Relaxed structures from a DFT study of these cases:
- an N vacancy with added 2 F near the interface of Si3N4 on Si(001)
- an N vacancy near the interface of Si3N4 on Si(001)

They can include metastable forms and reference structures, such as a clean host or a free molecule. Learned potentials proposed many of the starting structures, and made any amorphous part.

A periodic cell (F2H18N71Si163, net moment 1 μB), relaxed in r2SCAN:
254
Lattice="11.5491 0 0 0 11.5491 0 0.5542 0.4135 28.1478" pbc="T T T"
N 6.849 3.527 0.026
N 11.389 5.022 0.09
Si 6.557 8.948 0.051
N 6.553 10.636 0.126
H 0.092 5.988 0.262
N 4.028 3.925 0.468
N 4.154 0.223 0.578
Si 9.707 0.45 0.802
Si 9.915 4.553 0.985
Si 9.709 8.458 0.982
Si 2.47 3.455 1.147
Si 5.632 3.794 1.215
Si 2.547 11.515 1.242
Si 2.813 7.722 1.323
Si 5.643 11.413 1.415
Si 5.207 7.83 1.548
Si 9.965 2.364 2.216
Si 2.122 5.662 2.339
Si 9.764 6.385 2.381
Si 5.881 5.804 2.507
Si 9.625 10.201 2.487
Si 5.992 1.915 2.576
Si 2.164 9.632 2.575
Si 2.265 1.801 2.705
Si 5.715 9.675 2.93
Si 8.036 2.16 3.72
Si 0.185 6.056 3.697
Si 0.202 2.147 3.782
Si 7.869 6.046 3.771
Si 0.1 9.882 3.762
Si 3.963 5.771 3.884
Si 7.822 9.845 3.955
Si 4.145 1.929 4.051
Si 3.839 9.732 4.219
Si 0.191 4.107 5.1
Si 7.933 4.075 5.112
Si 0.173 7.926 5.137
Si 0.172 0.224 5.183
Si 7.897 0.271 5.22
Si 7.856 7.883 5.24
Si 4.049 3.925 5.294
Si 3.953 7.698 5.316
Si 4.008 0.121 5.487
Si 9.839 4.055 6.501
Si 9.817 7.86 6.545
Si 9.819 0.182 6.584
Si 2.069 4.03 6.557
Si 6.023 4.029 6.55
Si 2.026 7.847 6.611
Si 5.935 7.839 6.596
Si 2.017 0.204 6.681
Si 6.017 0.188 6.674
Si 9.828 2.15 7.901
Si 5.976 5.928 7.947
Si 9.832 5.943 7.916
Si 9.822 9.777 7.932
Si 5.985 2.147 7.969
Si 2.049 2.153 7.98
Si 2.066 5.93 7.953
Si 2.077 9.772 7.967
Si 5.983 9.762 7.964
Si 7.926 2.148 9.293
Si 4.02 2.154 9.287
Si 11.697 2.152 9.341
Si 7.908 5.936 9.279
Si 11.723 5.933 9.327
Si 4.022 5.957 9.278
Si 4.031 9.783 9.294
Si 7.907 9.755 9.315
Si 11.726 9.755 9.34
Si 4.034 0.188 10.592
Si 7.913 0.195 10.592
Si 11.729 0.181 10.623
Si 4.017 4.068 10.671
Si 7.903 4.058 10.688
Si 11.73 4.062 10.732
Si 7.912 7.82 10.674
Si 11.743 7.826 10.726
Si 4.036 7.855 10.68
Si 5.973 0.225 11.912
Si 2.12 0.209 11.954
Si 5.946 4.074 12.018
Si 5.982 7.837 12.023
Si 9.814 11.679 11.967
Si 2.128 4.087 12.083
Si 9.809 4.067 12.077
Si 9.806 7.788 12.071
Si 2.133 7.853 12.097
Si 6.046 9.847 13.228
Si 2.167 2.112 13.347
Si 5.903 2.126 13.313
Si 9.828 2.066 13.277
Si 9.807 9.75 13.331
Si 2.097 9.866 13.333
Si 5.956 5.944 13.47
Si 9.813 5.927 13.554
Si 2.163 5.953 13.565
Si 7.874 2.013 14.54
Si 4.121 10.004 14.502
Si 11.759 2.046 14.608
Si 7.895 9.746 14.682
Si 11.713 9.789 14.702
Si 4.038 2.236 14.794
Si 7.836 5.859 14.899
Si 11.765 5.941 14.936
Si 4.122 6.02 14.979
Si 4.159 8.234 15.947
Si 4.117 0.248 16.03
Si 7.89 11.723 15.958
Si 11.58 11.735 16.011
Si 7.893 3.751 16.065
Si 11.733 3.839 16.095
Si 7.787 7.87 16.146
Si 11.844 7.967 16.21
Si 4.117 4.037 16.418
Si 2.077 11.232 16.936
H 9.633 9.78 17.161
Si 9.809 3.167 17.288
Si 9.761 8.287 17.303
Si 9.69 0.701 17.38
Si 2.356 8.586 17.363
Si 6.051 11.699 17.39
Si 5.917 8.526 17.464
Si 6.187 3.254 17.631
Si 2.015 3.781 17.578
F 2.481 2.345 18.188
N 6.075 10.131 18.183
N 2.089 10.121 18.273
N 6.263 1.569 18.448
N 2.758 7.361 18.543
N 5.646 7.365 18.734
F 0.528 0.979 18.84
H 6.388 6.677 18.83
N 9.777 4.012 18.871
H 11.58 7.207 18.935
H 6.806 10.082 18.907
N 6.642 4.335 18.965
N 1.311 4.572 18.994
Si 4.176 6.817 19.411
N 4.001 5.084 19.462
N 11.066 9.917 19.522
Si 1.357 7.329 19.567
Si 9.797 8.678 19.612
Si 9.801 11.131 19.559
Si 8.215 4.061 19.694
Si 11.303 4.204 19.747
Si 1.207 10.153 19.794
N 8.626 9.966 20.078
Si 6.392 1.681 20.218
Si 5.353 4.282 20.201
Si 2.457 4.92 20.309
Si 11.911 1.166 20.44
N 1.649 8.743 20.546
N 7.796 2.62 20.646
N 11.91 2.827 20.645
N 5.081 2.688 20.712
N 10.319 0.638 20.781
N 1.742 6.356 20.871
H 3.971 10.272 20.883
N 1.485 11.49 20.941
N 9.287 7.728 20.996
H 9.698 1.388 21.078
N 8.382 5.046 21.106
H 6.07 8.624 21.083
N 4.161 7.166 21.193
N 10.954 5.055 21.257
N 5.974 0.538 21.501
Si 2.59 7.753 21.547
H 6.5 5.781 21.607
Si 8.304 9.158 21.605
N 5.771 5.081 21.68
Si 9.598 6.134 21.693
N 3.07 4.36 21.834
N 6.579 9.174 21.776
N 3.962 10.386 21.899
Si 8.245 3.605 22.029
Si 11.215 3.507 22.057
Si 4.867 1.771 22.162
Si 4.277 5.697 22.225
Si 5.68 10.553 22.304
Si 2.63 11.449 22.293
N 3.155 1.552 22.389
N 9.745 2.829 22.43
H 11.585 8.757 22.484
H 11.006 11.476 22.824
Si 2.493 3.086 22.85
N 11.304 7.968 23.055
N 2.412 8.085 23.137
N 0.799 3.017 23.208
N 8.948 9.52 23.225
N 9.293 6.399 23.43
N 7.939 3.807 23.746
N 5.428 2.02 23.818
Si 9.813 8.075 23.835
N 10.884 11.487 23.837
N 8.21 0.938 23.859
Si 9.068 2.422 23.938
N 4.21 5.936 23.927
Si 1.1 7.423 23.937
N 2.103 10.824 23.869
N 6.039 10.812 24.011
N 1.349 5.778 24.09
Si 9.214 11.066 24.179
H 4.438 7.912 24.256
Si 6.575 0.871 24.448
N 3.064 3.515 24.387
Si 2.665 9.229 24.362
H 0.587 5.271 24.534
Si 8.38 5.325 24.497
N 4.301 8.805 24.722
Si 11.964 2.729 24.842
Si 2.814 5.193 24.751
Si 0.785 11.52 24.805
N 7.034 6.303 24.896
Si 5.489 5.63 25.028
N 10.258 2.501 25.09
Si 4.455 2.784 25.073
N 1.395 8.408 25.349
Si 5.556 9.76 25.302
N 1.273 1.475 25.544
N 10.089 8.387 25.561
N 5.228 4.127 25.795
N 11.938 4.075 25.898
N 8.793 10.826 25.855
N 9.11 4.884 26.024
N 6.569 1.004 26.192
N 11.878 10.695 26.175
N 3.913 1.72 26.317
Si 10.3 3.72 26.262
N 6.976 8.833 26.293
Si 11.655 9.017 26.283
Si 8.812 9.216 26.361
N 2.803 5.33 26.491
Si 6.758 7.071 26.457
N 4.745 10.572 26.533
N 5.185 6.506 26.58
Si 2.295 1.707 26.946
Si 5.03 0.629 27.006
H 4.041 10.029 27.015
Si 7.997 11.932 27.033
Si 4.431 5.051 27.076
Si 1.406 4.566 27.16
H 10.263 3.257 27.647
Si 8.576 5.081 27.692
N 7.783 6.58 27.7
Si 11.996 11.059 27.848
N 9.036 1.32 27.896
N 2.046 3.173 27.941
H 2.99 8.324 28.039
N 2.033 11.874 28.003
H 7.741 2.973 28.116
H 8.377 7.31 28.083
N 8.839 8.997 28.071
N 11.603 9.224 28.05

A periodic cell (F2H18N71Si163, net moment 1 μB), relaxed in r2SCAN:
254
Lattice="11.5491 0 0 0 11.5491 0 0.5542 0.4135 28.1478" pbc="T T T"
N 6.854 3.533 0.025
N 11.393 5.029 0.098
Si 6.558 8.954 0.051
N 6.551 10.641 0.124
H 0.102 5.992 0.279
N 4.033 3.924 0.472
N 4.154 0.228 0.578
Si 9.708 0.455 0.802
Si 9.916 4.561 0.987
Si 9.709 8.464 0.982
Si 2.474 3.455 1.151
Si 5.638 3.795 1.215
Si 2.548 11.516 1.242
Si 2.816 7.721 1.319
Si 5.644 11.416 1.415
Si 5.209 7.832 1.546
Si 9.967 2.368 2.214
Si 2.125 5.662 2.337
Si 9.766 6.391 2.382
Si 5.885 5.806 2.505
Si 9.627 10.205 2.487
Si 5.996 1.916 2.574
Si 2.166 9.63 2.571
Si 2.267 1.8 2.705
Si 5.717 9.677 2.928
Si 8.04 2.159 3.718
Si 0.189 6.055 3.694
Si 0.204 2.146 3.78
Si 7.872 6.046 3.77
Si 0.103 9.88 3.759
Si 3.966 5.769 3.88
Si 4.149 1.928 4.047
Si 7.824 9.845 3.952
Si 3.84 9.73 4.215
Si 0.195 4.105 5.097
Si 7.936 4.074 5.108
Si 0.178 7.923 5.132
Si 0.175 0.221 5.179
Si 7.9 0.269 5.215
Si 7.859 7.882 5.236
Si 4.053 3.924 5.29
Si 3.956 7.696 5.311
Si 4.009 0.12 5.48
Si 6.027 4.027 6.545
Si 9.843 4.049 6.496
Si 9.822 7.853 6.538
Si 9.823 0.176 6.579
Si 2.073 4.026 6.553
Si 2.031 7.843 6.606
Si 5.938 7.835 6.589
Si 2.021 0.201 6.675
Si 6.017 0.186 6.665
Si 9.832 2.143 7.895
Si 2.071 5.926 7.948
Si 5.982 5.925 7.941
Si 9.836 5.936 7.909
Si 9.827 9.769 7.924
Si 2.053 2.148 7.974
Si 5.987 2.142 7.961
Si 2.082 9.768 7.96
Si 5.982 9.76 7.951
Si 4.025 2.149 9.28
Si 7.927 2.139 9.283
Si 11.703 2.143 9.335
Si 7.913 5.929 9.273
Si 11.727 5.924 9.32
Si 4.028 5.951 9.272
Si 7.904 9.749 9.295
Si 11.732 9.746 9.332
Si 4.035 9.776 9.287
Si 4.04 0.181 10.583
Si 7.918 0.181 10.575
Si 11.737 0.171 10.616
Si 7.904 4.047 10.677
Si 4.023 4.062 10.665
Si 11.735 4.053 10.725
Si 4.04 7.848 10.674
Si 7.907 7.821 10.656
Si 11.747 7.817 10.716
Si 2.128 0.197 11.947
Si 5.983 0.203 11.898
Si 5.952 4.058 12.014
Si 5.985 7.814 12.018
Si 9.8 7.807 12.046
Si 9.817 11.676 11.952
Si 2.134 4.08 12.076
Si 9.81 4.062 12.061
Si 2.138 7.831 12.09
Si 6.061 9.824 13.217
Si 2.175 2.102 13.334
Si 5.924 2.099 13.296
Si 9.834 2.059 13.262
Si 2.11 9.846 13.317
Si 9.823 9.759 13.329
Si 5.945 5.92 13.478
Si 9.783 5.945 13.505
Si 2.158 5.936 13.568
Si 7.888 1.998 14.535
Si 4.137 9.928 14.486
Si 11.764 2.04 14.589
Si 7.908 9.734 14.677
Si 11.731 9.813 14.697
Si 4.061 2.14 14.763
Si 7.835 5.847 14.888
Si 11.707 5.988 14.875
Si 4.117 5.935 15.007
Si 11.626 3.87 16.006
Si 4.168 8.185 15.963
Si 4.146 11.711 16.005
Si 7.928 11.71 15.954
Si 11.687 11.751 16.023
Si 7.883 3.737 16.06
Si 7.803 7.854 16.141
Si 11.853 8.003 16.202
Si 4.128 3.843 16.439
F 2.075 5.843 16.878
H 9.611 9.794 17.172
Si 2.163 11.569 17.176
Si 9.747 0.689 17.35
Si 9.794 3.152 17.285
Si 9.773 8.302 17.297
Si 1.918 4.295 17.369
Si 2.392 8.639 17.403
Si 6.084 11.671 17.38
Si 5.941 8.506 17.471
Si 6.199 3.206 17.635
N 6.103 10.111 18.182
N 2.104 10.187 18.267
N 6.285 1.537 18.452
N 2.83 7.506 18.644
F 0.608 1.155 18.844
H 6.411 6.649 18.822
N 5.697 7.37 18.772
N 9.789 3.987 18.876
H 11.643 7.225 18.892
H 6.834 10.063 18.906
N 6.645 4.315 18.951
N 1.328 4.502 19.01
N 4.01 5.119 19.452
Si 4.214 6.855 19.45
N 11.084 9.934 19.507
Si 9.821 11.148 19.537
Si 1.384 7.379 19.587
Si 9.809 8.695 19.606
Si 8.219 4.053 19.691
Si 11.311 4.187 19.763
Si 1.219 10.169 19.799
N 8.646 9.987 20.072
Si 6.394 1.677 20.219
Si 5.352 4.285 20.184
Si 2.471 4.923 20.298
Si 11.93 1.201 20.45
N 1.623 8.773 20.602
N 10.336 0.666 20.749
N 7.793 2.622 20.655
N 5.072 2.687 20.692
N 11.924 2.849 20.7
N 1.756 6.365 20.859
H 3.973 10.282 20.884
N 1.494 11.514 20.931
H 9.708 1.417 21.034
N 9.296 7.745 20.991
N 8.381 5.053 21.096
H 6.093 8.652 21.057
N 4.176 7.176 21.227
N 10.954 5.071 21.259
N 5.969 0.547 21.505
H 6.503 5.774 21.599
Si 2.6 7.761 21.565
Si 8.316 9.178 21.599
N 5.772 5.074 21.67
Si 9.595 6.147 21.685
N 3.073 4.366 21.829
N 6.591 9.193 21.764
N 3.962 10.392 21.9
Si 8.24 3.617 22.031
Si 11.211 3.537 22.086
Si 4.862 1.783 22.158
Si 4.285 5.695 22.233
Si 5.682 10.56 22.304
Si 2.631 11.457 22.295
N 3.151 1.563 22.392
N 9.742 2.846 22.436
H 11.597 8.74 22.466
H 11.009 11.488 22.823
Si 2.487 3.098 22.855
N 11.309 7.973 23.064
N 0.797 3.041 23.232
N 2.417 8.08 23.155
N 8.954 9.534 23.221
N 9.285 6.412 23.423
N 7.932 3.821 23.749
N 5.428 2.028 23.814
Si 9.814 8.086 23.832
N 10.885 11.504 23.835
N 8.209 0.948 23.858
Si 9.063 2.434 23.941
N 4.216 5.935 23.933
N 2.101 10.828 23.869
Si 1.1 7.426 23.95
N 6.04 10.817 24.011
N 1.349 5.782 24.103
Si 9.215 11.078 24.178
H 4.44 7.919 24.257
Si 6.574 0.878 24.446
N 3.068 3.523 24.388
Si 2.666 9.234 24.371
Si 8.378 5.339 24.496
H 0.591 5.273 24.55
N 4.303 8.81 24.725
Si 2.818 5.197 24.759
Si 0.784 11.527 24.806
Si 11.96 2.735 24.857
N 7.032 6.315 24.899
Si 5.493 5.633 25.035
N 10.251 2.51 25.096
Si 4.457 2.79 25.074
Si 5.558 9.766 25.304
N 1.397 8.414 25.36
N 1.273 1.48 25.549
N 10.088 8.394 25.56
N 5.232 4.13 25.8
N 11.934 4.08 25.914
N 8.793 10.834 25.853
N 9.111 4.9 26.023
N 6.569 1.011 26.19
N 11.874 10.702 26.174
N 3.914 1.725 26.317
Si 10.293 3.73 26.267
N 6.976 8.841 26.293
Si 11.653 9.024 26.285
Si 8.812 9.224 26.359
N 2.806 5.332 26.498
Si 6.757 7.079 26.461
N 4.744 10.579 26.533
N 5.186 6.509 26.587
Si 2.296 1.712 26.949
Si 5.03 0.635 27.006
H 4.045 10.033 27.019
Si 7.996 11.938 27.031
Si 4.434 5.053 27.081
Si 1.408 4.571 27.169
H 10.243 3.264 27.65
Si 8.578 5.091 27.693
N 7.783 6.589 27.704
Si 11.995 11.065 27.848
N 9.035 1.324 27.897
N 2.048 3.176 27.945
H 2.992 8.322 28.035
N 2.034 11.877 28.003
H 7.748 2.979 28.113
H 8.379 7.318 28.084
N 8.84 9.005 28.07
N 11.603 9.231 28.051

A periodic cell (F2H18N71Si163, charge -1), relaxed in r2SCAN:
254
Lattice="11.5491 0 0 0 11.5491 0 0.5542 0.4135 28.1478" pbc="T T T"
N 6.848 3.528 0.024
Si 6.551 8.946 0.041
N 11.388 5.022 0.085
N 6.549 10.634 0.12
H 0.098 5.986 0.261
N 4.026 3.926 0.461
N 4.153 0.222 0.572
Si 9.704 0.449 0.796
Si 9.912 4.558 0.979
Si 9.703 8.456 0.979
Si 2.468 3.457 1.142
Si 5.629 3.798 1.21
Si 2.547 11.518 1.241
Si 2.814 7.73 1.326
Si 5.644 11.415 1.409
Si 5.207 7.837 1.549
Si 9.963 2.369 2.21
Si 2.123 5.67 2.34
Si 9.764 6.388 2.379
Si 5.881 5.81 2.505
Si 9.625 10.204 2.482
Si 5.991 1.921 2.572
Si 2.166 9.64 2.579
Si 2.266 1.809 2.703
Si 5.718 9.683 2.929
Si 8.036 2.173 3.718
Si 0.187 6.069 3.698
Si 0.202 2.161 3.778
Si 7.869 6.057 3.772
Si 0.101 9.895 3.762
Si 3.965 5.784 3.886
Si 4.146 1.946 4.049
Si 7.825 9.858 3.955
Si 3.844 9.746 4.221
Si 0.194 4.121 5.102
Si 7.936 4.089 5.114
Si 0.177 7.941 5.138
Si 0.174 0.241 5.182
Si 7.9 0.286 5.219
Si 7.86 7.897 5.24
Si 4.056 3.941 5.3
Si 3.959 7.714 5.32
Si 4.01 0.14 5.485
Si 9.842 4.074 6.506
Si 9.822 7.878 6.548
Si 9.824 0.204 6.585
Si 2.073 4.049 6.561
Si 6.03 4.051 6.559
Si 2.031 7.867 6.613
Si 5.942 7.86 6.601
Si 2.021 0.225 6.679
Si 6.018 0.213 6.672
Si 9.832 2.17 7.907
Si 9.838 5.964 7.922
Si 9.83 9.8 7.932
Si 2.054 2.172 7.983
Si 5.993 2.167 7.976
Si 2.073 5.952 7.958
Si 5.99 5.953 7.959
Si 2.083 9.795 7.967
Si 5.987 9.79 7.961
Si 4.026 2.179 9.292
Si 7.932 2.175 9.306
Si 11.704 2.175 9.346
Si 4.031 5.982 9.284
Si 7.922 5.973 9.3
Si 11.73 5.954 9.333
Si 0.185 9.778 9.344
Si 4.037 9.81 9.295
Si 7.91 9.794 9.308
Si 4.039 0.215 10.598
Si 7.921 0.22 10.605
Si 11.738 0.204 10.63
Si 4.026 4.093 10.678
Si 7.914 4.087 10.702
Si 11.742 4.084 10.74
Si 11.753 7.85 10.73
Si 4.046 7.885 10.683
Si 7.926 7.878 10.679
Si 5.977 0.257 11.923
Si 2.126 0.241 11.963
Si 5.954 4.105 12.029
Si 5.994 7.864 12.025
Si 9.827 11.716 11.982
Si 2.14 4.111 12.094
Si 9.823 4.097 12.088
Si 2.144 7.866 12.101
Si 9.819 7.861 12.08
Si 6.063 9.873 13.234
Si 9.855 2.096 13.297
Si 5.909 2.156 13.327
Si 2.107 9.883 13.323
Si 2.172 2.141 13.363
Si 9.866 9.814 13.383
Si 5.938 5.975 13.482
Si 9.799 5.989 13.524
Si 2.172 5.977 13.58
Si 7.889 2.034 14.543
Si 4.127 9.986 14.492
Si 11.777 2.106 14.646
Si 7.919 9.774 14.687
Si 4.046 2.234 14.807
Si 11.782 9.897 14.774
Si 7.833 5.872 14.884
Si 11.732 6.018 14.889
Si 4.117 5.983 15.032
Si 4.133 8.231 15.953
Si 7.965 11.746 15.966
Si 4.164 11.77 15.995
Si 11.83 0.301 16.145
Si 7.884 3.771 16.071
Si 11.737 3.966 16.051
Si 7.781 7.88 16.132
Si 11.844 8.006 16.201
Si 4.003 3.971 16.492
H 9.615 9.796 17.171
Si 9.836 3.205 17.256
Si 9.754 8.301 17.287
Si 9.789 0.726 17.353
Si 2.344 8.592 17.386
Si 2.321 11.658 17.42
Si 6.099 11.701 17.359
Si 1.891 3.498 17.525
Si 5.907 8.533 17.455
Si 6.157 3.253 17.618
N 6.093 10.135 18.165
N 2.087 10.121 18.26
N 6.276 1.564 18.434
N 2.748 7.353 18.541
F 2.969 0.923 18.678
N 5.638 7.374 18.732
H 6.378 6.681 18.818
F 0.481 0.94 18.903
N 9.788 3.998 18.871
H 11.562 7.152 18.911
H 6.824 10.077 18.887
N 6.648 4.325 18.958
N 1.314 4.499 18.99
Si 4.17 6.807 19.402
N 4.016 5.078 19.455
Si 1.338 7.268 19.548
N 11.053 9.901 19.516
Si 9.791 11.124 19.542
Si 9.79 8.665 19.597
Si 8.223 4.041 19.68
Si 11.319 4.166 19.749
Si 1.194 10.112 19.791
N 8.614 9.948 20.059
Si 6.389 1.671 20.198
Si 5.364 4.276 20.19
Si 2.461 4.871 20.264
Si 11.875 1.12 20.504
N 1.603 8.689 20.538
N 7.795 2.604 20.643
N 5.085 2.683 20.704
N 11.887 2.782 20.674
N 10.279 0.591 20.82
N 1.744 6.306 20.853
H 3.96 10.266 20.875
N 9.285 7.715 20.99
N 1.442 11.43 20.984
H 9.653 1.347 21.091
N 8.379 5.031 21.098
H 6.068 8.618 21.069
N 4.15 7.154 21.187
N 10.953 5.032 21.262
N 5.967 0.527 21.489
Si 2.567 7.713 21.531
H 6.49 5.781 21.607
Si 8.3 9.148 21.588
N 5.771 5.071 21.679
Si 9.597 6.115 21.681
N 3.07 4.334 21.817
N 6.574 9.162 21.769
N 3.955 10.372 21.893
Si 8.235 3.593 22.021
Si 4.857 1.76 22.142
Si 11.203 3.493 22.064
Si 4.265 5.676 22.205
Si 5.674 10.543 22.288
Si 2.621 11.428 22.291
N 3.145 1.534 22.378
N 9.732 2.821 22.441
H 11.578 8.718 22.442
Si 2.483 3.071 22.837
H 11.005 11.445 22.826
N 11.296 7.959 23.053
N 2.401 8.071 23.123
N 0.791 3.007 23.217
N 8.94 9.513 23.217
N 9.284 6.389 23.422
N 7.923 3.8 23.746
N 5.418 2.007 23.807
Si 9.804 8.066 23.823
N 10.882 11.475 23.839
N 8.202 0.928 23.858
Si 9.054 2.416 23.94
N 4.2 5.922 23.913
Si 1.092 7.411 23.929
N 2.108 10.813 23.879
N 6.03 10.801 24.001
N 1.341 5.766 24.084
H 4.435 7.903 24.242
Si 9.209 11.057 24.17
Si 6.565 0.86 24.436
N 3.056 3.502 24.377
Si 2.659 9.213 24.35
H 0.576 5.256 24.515
Si 8.37 5.319 24.486
Si 2.807 5.179 24.737
N 4.293 8.79 24.717
Si 11.953 2.717 24.844
Si 0.785 11.508 24.804
N 7.025 6.298 24.889
Si 5.48 5.622 25.012
N 10.245 2.49 25.095
Si 4.449 2.775 25.06
N 1.389 8.393 25.344
Si 5.546 9.752 25.291
N 1.264 1.466 25.549
N 10.083 8.379 25.554
N 5.222 4.119 25.785
N 11.928 4.065 25.901
N 8.79 10.819 25.851
N 9.103 4.883 26.018
N 6.563 0.996 26.183
N 11.88 10.683 26.175
N 3.908 1.714 26.312
Si 10.288 3.715 26.259
N 6.969 8.827 26.288
Si 11.651 9.006 26.276
Si 6.748 7.064 26.446
Si 8.808 9.209 26.353
N 2.797 5.319 26.48
N 4.741 10.564 26.529
N 5.176 6.5 26.569
Si 2.291 1.702 26.943
Si 5.026 0.622 26.998
H 4.029 10.024 27.003
Si 7.993 11.926 27.022
Si 4.425 5.044 27.063
Si 1.401 4.561 27.153
H 10.245 3.262 27.647
Si 8.572 5.083 27.684
N 7.771 6.577 27.694
Si 11.994 11.052 27.845
N 9.031 1.315 27.89
N 2.043 3.171 27.939
H 2.989 8.333 28.043
N 11.598 9.216 28.048
N 2.031 11.871 28.004
H 7.738 2.973 28.114
H 8.364 7.309 28.075
N 8.833 8.992 28.066
